Relaxed structures from a DFT study of Ni substituting for Si at the coincidence interface of Si-terminated NiSi2(111) with Si-terminated 3C-SiC(111)

They can include metastable forms and reference structures, such as a clean host or a free molecule. Learned potentials proposed many of the starting structures, and made any amorphous part.

A slab (C52Ni37Si123, net moment 12.8 μB), relaxed in r2SCAN with the first 53 atoms held:
212
Lattice="11.424 0 0 -5.712 9.8935 0 0 0 33.66" pbc="T T F"
Si -5.708 9.89 13.763
Si 3.042 0.821 14.028
Si 6.178 1.5 14.024
Si 9.194 2.215 14.028
Si 0.776 2.957 14.002
Si 3.931 3.791 14.024
Si 7.038 4.592 14.024
Si 4.911 6.846 14.028
Si -3.531 7.741 14.002
Si 2.766 9.078 14.002
Si -1.379 5.365 14.056
Si 1.758 6.009 14.056
Si -0.368 8.403 14.056
C 9.785 0.465 14.499
C 1.231 1.185 14.499
C 6.131 8.232 14.499
C -1.005 3.548 14.603
C 2.133 4.172 14.607
C -3.157 5.958 14.607
C 0.004 6.592 14.64
C 3.144 7.24 14.603
C -2.128 8.987 14.603
C 1.035 9.646 14.607
C 4.431 2.074 14.676
C 7.415 2.792 14.676
C 5.301 5.017 14.676
Si 5.716 3.294 16.214
Si -5.708 9.89 16.165
Si -1.512 3.404 16.433
Si 1.989 3.573 16.428
Si -3.604 6.382 16.428
Si 3.522 6.873 16.433
Si -1.999 9.499 16.433
Si 1.626 9.821 16.428
Si 0.004 6.592 16.542
Ni 3.898 2.085 16.847
Ni 7.672 2.324 16.847
Ni 5.577 5.473 16.847
Ni 0.246 2.234 17.307
Ni -3.891 8.561 17.307
Ni 3.656 8.981 17.307
Ni -1.802 5.4 17.468
Ni 1.938 5.625 17.468
Ni -0.126 8.751 17.468
Si 2.005 0.93 17.752
Si 5.745 1.109 17.826
Si 9.618 1.262 17.752
Si 3.809 4.361 17.826
Si 7.593 4.412 17.826
Si 5.524 7.69 17.752
Si 0.129 4.414 18.026
Si -1.945 7.572 18.026
Si 1.827 7.79 18.026
Si 3.086 0.76 6.504
Si 6.155 1.518 6.52
Si 9.225 2.283 6.504
Si 0.881 3.048 6.499
Si 3.958 3.802 6.52
Si 7.034 4.562 6.52
Si -1.317 5.331 6.5
Si 1.756 6.079 6.5
Si 4.836 6.839 6.504
Si -3.505 7.604 6.499
Si -0.429 8.366 6.501
Si 2.634 9.124 6.499
Si -5.708 9.89 6.496
C 9.666 0.501 7.077
C 1.322 1.27 7.077
C 4.398 2.026 7.109
C 7.472 2.787 7.109
C -0.879 3.556 7.082
C 2.197 4.31 7.101
C 5.277 5.069 7.109
C -3.07 5.833 7.101
C 0.004 6.592 7.097
C 3.074 7.346 7.082
C 6.159 8.112 7.077
C -2.185 8.875 7.082
C 0.883 9.633 7.101
Si 9.664 0.497 8.979
Si 1.319 1.273 8.979
Si 4.395 2.027 9.013
Si 7.473 2.784 9.013
Si -0.883 3.557 8.985
Si 2.193 4.313 9.006
Si 5.278 5.071 9.013
Si -3.065 5.835 9.006
Si 0.004 6.592 9.003
Si 3.075 7.342 8.985
Si 6.164 8.112 8.979
Si -2.182 8.877 8.985
Si 0.883 9.628 9.006
C 4.84 0.248 9.614
C 7.911 1 9.608
C -0.451 1.783 9.561
C 2.631 2.541 9.608
C 5.716 3.294 9.624
C 8.791 4.059 9.614
C 0.433 4.82 9.614
C 3.516 5.575 9.614
C 6.605 6.342 9.608
C -1.746 7.107 9.614
C 1.324 7.85 9.614
C 4.396 8.602 9.561
C -3.933 9.391 9.561
Si -0.465 1.776 11.446
Si 4.409 8.594 11.446
Si -3.933 9.406 11.446
Si 4.838 0.254 11.517
Si 7.914 0.986 11.508
Si 2.618 2.544 11.508
Si 5.716 3.294 11.523
Si 8.787 4.054 11.517
Si 0.421 4.815 11.52
Si 3.522 5.575 11.517
Si 6.615 6.352 11.508
Si -1.744 7.12 11.519
Si 1.334 7.841 11.519
C -5.708 9.89 11.93
C 3.082 0.79 12.11
C 6.154 1.511 12.127
C 9.202 2.266 12.11
C 0.831 3.031 12.098
C 3.953 3.806 12.127
C 7.04 4.565 12.127
C -1.336 5.341 12.144
C 1.757 6.057 12.144
C 4.864 6.827 12.11
C -3.494 7.656 12.098
C -0.41 8.378 12.144
C 2.674 9.089 12.098
Si 3.843 2.174 19.262
Si 7.626 2.233 19.26
Si 5.683 5.478 19.262
Si 0.054 2.212 19.525
Si -3.813 8.743 19.525
Si 3.777 8.826 19.524
Si -1.87 5.469 19.672
Si 1.917 5.531 19.673
Si -0.03 8.781 19.672
Ni 2.001 1.088 20.163
Ni 5.744 1.158 20.195
Ni 9.486 1.183 20.161
Ni 3.849 4.34 20.196
Ni 7.555 4.389 20.194
Ni 5.662 7.616 20.161
Ni 0.036 4.371 20.409
Ni -1.937 7.678 20.408
Ni 1.913 7.734 20.409
Si -5.709 9.892 20.837
Si 3.84 0.016 21.047
Si 7.633 0.061 21.044
Si 1.954 3.255 21.046
Si 9.495 3.311 21.047
Si 3.813 6.561 21.048
Si 7.56 6.574 21.042
Si 5.716 3.297 21.058
Si 0.003 6.594 21.125
Si 1.944 1.1 22.532
Si 9.508 1.126 22.53
Si 5.702 7.664 22.53
Si 5.728 1.128 22.562
Si 3.834 4.372 22.564
Si 7.591 4.389 22.561
Si 0.015 4.36 22.703
Si -1.933 7.705 22.702
Si 1.937 7.719 22.704
Ni -5.707 9.892 23.04
Ni 3.829 0.016 23.374
Ni 7.626 0.029 23.378
Ni 1.932 3.278 23.38
Ni 5.717 3.297 23.401
Ni 9.503 3.302 23.373
Ni 0.005 6.595 23.414
Ni 3.82 6.573 23.375
Ni 7.592 6.583 23.376
Si 0.002 2.058 24.19
Si 3.815 2.193 24.182
Si 7.621 2.205 24.181
Si -1.916 5.498 24.169
Si 1.911 5.483 24.172
Si 5.708 5.495 24.181
Si 0.012 8.805 24.171
Si -3.926 8.863 24.188
Si 3.931 8.864 24.191
Ni 0 0.001 25.492
Si 3.841 0 25.741
Si 7.595 0.004 25.744
Si -1.915 3.323 25.741
Si 1.924 3.317 25.746
Si 3.796 6.571 25.744
Si 7.628 6.572 25.741
Si 5.715 3.298 25.757
Si 0.004 6.595 25.761
Ni 3.797 2.187 26.454
Ni 7.636 2.192 26.453
Ni 0.001 2.308 26.46
Ni -1.896 5.503 26.452
Ni 1.898 5.497 26.457
Ni 5.713 5.514 26.454
Ni -3.71 8.741 26.456
Ni 3.716 8.738 26.461
Ni 0.006 8.785 26.454
Si 1.776 1.024 26.93
Si 9.651 1.024 26.935
Si 5.714 7.844 26.933
Si 5.717 1.098 27.163
Si -0.001 4.414 27.161
Si 3.81 4.395 27.166
Si 7.618 4.399 27.161
Si -1.886 7.688 27.16
Si 1.893 7.683 27.163

A slab (C52Ni37Si123, net moment 12.8 μB), relaxed in r2SCAN with the first 53 atoms held:
212
Lattice="11.424 0 0 -5.712 9.8935 0 0 0 33.66" pbc="T T F"
Si -5.708 9.89 13.763
Si 3.042 0.821 14.028
Si 6.178 1.5 14.024
Si 9.194 2.215 14.028
Si 0.776 2.957 14.002
Si 3.931 3.791 14.024
Si 7.038 4.592 14.024
Si 4.911 6.846 14.028
Si -3.531 7.741 14.002
Si 2.766 9.078 14.002
Si -1.379 5.365 14.056
Si 1.758 6.009 14.056
Si -0.368 8.403 14.056
C 9.785 0.465 14.499
C 1.231 1.185 14.499
C 6.131 8.232 14.499
C -1.005 3.548 14.603
C 2.133 4.172 14.607
C -3.157 5.958 14.607
C 0.004 6.592 14.64
C 3.144 7.24 14.603
C -2.128 8.987 14.603
C 1.035 9.646 14.607
C 4.431 2.074 14.676
C 7.415 2.792 14.676
C 5.301 5.017 14.676
Si 5.716 3.294 16.214
Si -5.708 9.89 16.165
Si -1.512 3.404 16.433
Si 1.989 3.573 16.428
Si -3.604 6.382 16.428
Si 3.522 6.873 16.433
Si -1.999 9.499 16.433
Si 1.626 9.821 16.428
Si 0.004 6.592 16.542
Ni 3.898 2.085 16.847
Ni 7.672 2.324 16.847
Ni 5.577 5.473 16.847
Ni 0.246 2.234 17.307
Ni -3.891 8.561 17.307
Ni 3.656 8.981 17.307
Ni -1.802 5.4 17.468
Ni 1.938 5.625 17.468
Ni -0.126 8.751 17.468
Si 2.005 0.93 17.752
Si 5.745 1.109 17.826
Si 9.618 1.262 17.752
Si 3.809 4.361 17.826
Si 7.593 4.412 17.826
Si 5.524 7.69 17.752
Si 0.129 4.414 18.026
Si -1.945 7.572 18.026
Si 1.827 7.79 18.026
Si 3.086 0.76 6.504
Si 6.155 1.518 6.52
Si 9.225 2.284 6.504
Si 0.881 3.048 6.499
Si 3.958 3.802 6.52
Si 7.034 4.563 6.52
Si -1.317 5.331 6.5
Si 1.756 6.08 6.5
Si 4.836 6.839 6.504
Si -3.505 7.605 6.499
Si -0.429 8.366 6.501
Si 2.635 9.124 6.499
Si -5.708 9.89 6.496
C 9.666 0.502 7.077
C 1.322 1.27 7.077
C 4.398 2.026 7.109
C 7.472 2.787 7.109
C -0.879 3.556 7.082
C 2.197 4.31 7.101
C 5.277 5.069 7.109
C -3.07 5.833 7.101
C 0.004 6.592 7.097
C 3.074 7.346 7.082
C 6.159 8.112 7.077
C -2.185 8.875 7.082
C 0.883 9.633 7.101
Si 9.665 0.497 8.979
Si 1.319 1.273 8.979
Si 4.395 2.027 9.013
Si 7.473 2.785 9.013
Si -0.882 3.557 8.985
Si 2.193 4.313 9.006
Si 5.278 5.071 9.013
Si -3.065 5.835 9.006
Si 0.004 6.592 9.003
Si 3.075 7.342 8.985
Si 6.164 8.113 8.979
Si -2.182 8.877 8.985
Si 0.883 9.628 9.006
C 4.84 0.249 9.614
C 7.911 1 9.608
C -0.451 1.783 9.561
C 2.631 2.541 9.608
C 5.716 3.294 9.624
C 8.791 4.059 9.614
C 0.432 4.82 9.614
C 3.516 5.576 9.614
C 6.605 6.342 9.608
C -1.746 7.107 9.614
C 1.324 7.85 9.614
C 4.396 8.602 9.561
C -3.933 9.391 9.561
Si -0.465 1.776 11.446
Si 4.409 8.594 11.446
Si -3.933 9.406 11.446
Si 4.838 0.255 11.516
Si 7.914 0.987 11.508
Si 2.618 2.544 11.508
Si 5.716 3.294 11.522
Si 8.787 4.054 11.517
Si 0.421 4.815 11.519
Si 3.522 5.575 11.516
Si 6.615 6.352 11.508
Si -1.744 7.12 11.519
Si 1.334 7.842 11.519
C -5.709 9.89 11.931
C 3.083 0.79 12.11
C 6.154 1.512 12.127
C 9.202 2.266 12.11
C 0.831 3.032 12.098
C 3.953 3.806 12.127
C 7.04 4.565 12.127
C -1.336 5.341 12.144
C 1.758 6.057 12.144
C 4.863 6.827 12.11
C -3.494 7.656 12.098
C -0.41 8.378 12.144
C 2.674 9.089 12.098
Si 3.833 2.176 19.27
Si 7.638 2.235 19.263
Si 5.678 5.49 19.273
Si 0.033 2.215 19.528
Si -3.824 8.747 19.527
Si 3.78 8.829 19.533
Si -1.878 5.462 19.664
Si 1.915 5.533 19.67
Si -0.025 8.783 19.663
Ni 1.96 1.094 20.159
Ni 5.759 1.172 20.16
Ni 9.496 1.169 20.208
Ni 3.847 4.341 20.195
Ni 7.544 4.393 20.198
Ni 5.658 7.636 20.203
Ni 0.032 4.375 20.405
Ni -1.939 7.665 20.373
Ni 1.912 7.732 20.407
Si 0.005 -0.001 20.936
Si 3.838 0.026 20.943
Si 7.617 0.058 21.046
Si 1.951 3.259 21.046
Si 9.486 3.318 21.04
Si 7.564 6.58 21.049
Si 5.707 3.295 21.068
Si -0.003 6.601 21.118
Si 3.807 6.557 21.053
Si 1.933 1.108 22.528
Si 5.724 1.144 22.532
Si 9.498 1.12 22.563
Si 3.835 4.354 22.573
Si 7.567 4.393 22.566
Si 5.712 7.674 22.572
Si 0.016 4.392 22.687
Si -1.919 7.692 22.662
Si 1.889 7.72 22.7
Ni 3.836 0.027 23.148
Ni -5.702 9.892 23.264
Ni 7.596 0.031 23.379
Ni 1.946 3.281 23.38
Ni 5.697 3.293 23.424
Ni 9.487 3.315 23.353
Ni -0.004 6.609 23.425
Ni 3.808 6.565 23.363
Ni 7.591 6.59 23.383
Si 0 2.192 24.093
Si 3.808 8.795 24.105
Si 7.601 2.208 24.18
Si -1.923 5.508 24.16
Si 1.906 5.485 24.173
Si 5.698 5.49 24.195
Si -3.694 8.872 24.2
Si 3.812 2.064 24.285
Si -0.111 8.873 24.256
Ni 3.805 0.007 25.588
Si 7.618 0.001 25.739
Si 1.924 3.313 25.742
Si 9.497 3.301 25.725
Si 3.807 6.574 25.73
Si 7.579 6.565 25.747
Si 5.688 9.876 25.668
Si 5.702 3.315 25.773
Si 0.016 6.584 25.773
Ni 0.009 2.181 26.352
Ni -1.915 5.512 26.427
Ni 3.804 8.778 26.381
Ni 7.595 2.189 26.453
Ni 1.914 5.493 26.455
Ni 5.69 5.496 26.486
Ni -3.924 8.733 26.455
Ni 0.094 8.738 26.523
Ni 3.805 2.306 26.563
Si 2.005 1.022 26.933
Si -1.922 7.833 26.941
Si 5.594 1.03 26.996
Si 9.526 1.088 27.096
Si -0.006 4.378 27.113
Si 5.674 7.689 27.149
Si 3.799 4.423 27.215
Si 7.607 4.395 27.166
Si 1.937 7.681 27.16
